Relaxed point defects in Cs3As2Br9 (P-3m1)

Each is one defect in a periodic cell, named by the atoms that it adds and removes. Nearby atoms may have rearranged, and its site needn't be the most stable one. Unless it was free, the lattice is the bulk crystal's, which may come from another functional.

One Br vacancy (As12Br53Cs18, net moment 1 μB), relaxed in r2SCANh:
83
Lattice="-11.6587 -6.7312 0 11.6587 -6.7312 0 0 0 18.9553" pbc="T T T"
Cs -3.877 -6.736 0.016
Br 7.76 -6.708 0.007
Br 1.916 -3.366 0.007
As 3.881 -11.216 1.733
As 0.02 -4.488 1.757
As 7.783 -4.505 1.757
Cs 0.026 -8.99 2.902
Cs -7.759 -8.961 3.026
Cs -3.892 -2.262 3.026
Br 2.052 -12.258 3.077
Br -3.847 -9.129 3.146
Br 3.869 -9.11 3.077
Br -1.79 -5.566 3.146
Br 9.592 -5.561 3.085
Br -5.977 -5.524 3.103
Br 1.839 -5.526 3.085
Br 5.959 -5.538 3.102
Br 0.003 -2.391 3.102
Br -0.143 -10.977 6.235
Br 1.662 -7.85 6.235
Br -9.607 -7.869 6.312
Br 5.897 -7.939 6.312
Br 9.536 -7.904 6.324
Br 3.841 -4.306 6.324
Cs 3.827 -11.184 6.405
Br -5.962 -7.896 6.355
Cs 7.659 -4.543 6.419
Br -3.916 -4.351 6.355
Cs -0.009 -4.361 6.419
As -0.115 -8.908 7.571
As 7.714 -8.968 7.697
As -7.808 -8.927 7.697
Cs -0.068 -13.421 9.426
Br 5.782 -10.061 9.423
Br -2.051 -10.039 9.399
Br -7.827 -6.709 9.423
Br -0.104 -6.666 9.399
Cs 3.816 -6.693 9.426
Br 7.697 -6.718 9.434
Br 1.894 -3.307 9.434
Br -2.002 -3.312 9.462
Br 5.753 -3.341 9.462
Br 1.972 -10.114 9.561
Cs -4.014 -6.657 9.591
As 3.779 -11.157 11.21
As -0.043 -4.458 11.22
As 7.725 -4.465 11.22
Cs -0.067 -8.936 12.449
Cs 7.699 -8.987 12.489
Cs -7.799 -8.906 12.489
Br 1.785 -5.518 12.533
Br 9.557 -5.518 12.533
Br 2.005 -12.232 12.566
Br -3.924 -9.116 12.58
Br 3.824 -9.083 12.566
Br -5.962 -5.533 12.645
Br -1.84 -5.506 12.58
Br 5.92 -5.522 12.582
Br -0.031 -2.366 12.582
Br -0.022 -11.056 15.778
Br -9.586 -7.919 15.812
Br -5.96 -7.934 15.828
Br -1.839 -7.913 15.803
Br 1.791 -7.915 15.778
Br 5.952 -7.932 15.812
Br 9.581 -7.925 15.814
Br -3.882 -4.334 15.828
Br 3.881 -4.336 15.814
Cs -7.767 -4.491 15.85
Cs 0 -4.472 15.896
Cs 7.759 -4.495 15.896
As -0.011 -8.969 17.128
As -7.762 -8.97 17.16
As -3.885 -2.255 17.16
Br -5.837 -10.084 18.942
Br -1.95 -10.103 18.918
Br 1.949 -10.1 18.884
Br -7.771 -6.726 18.933
Br 0.002 -6.722 18.918
Cs 3.887 -6.729 18.918
Br -5.833 -3.37 18.933
Br -1.958 -3.365 18.942
Cs -0.002 -0.002 18.918
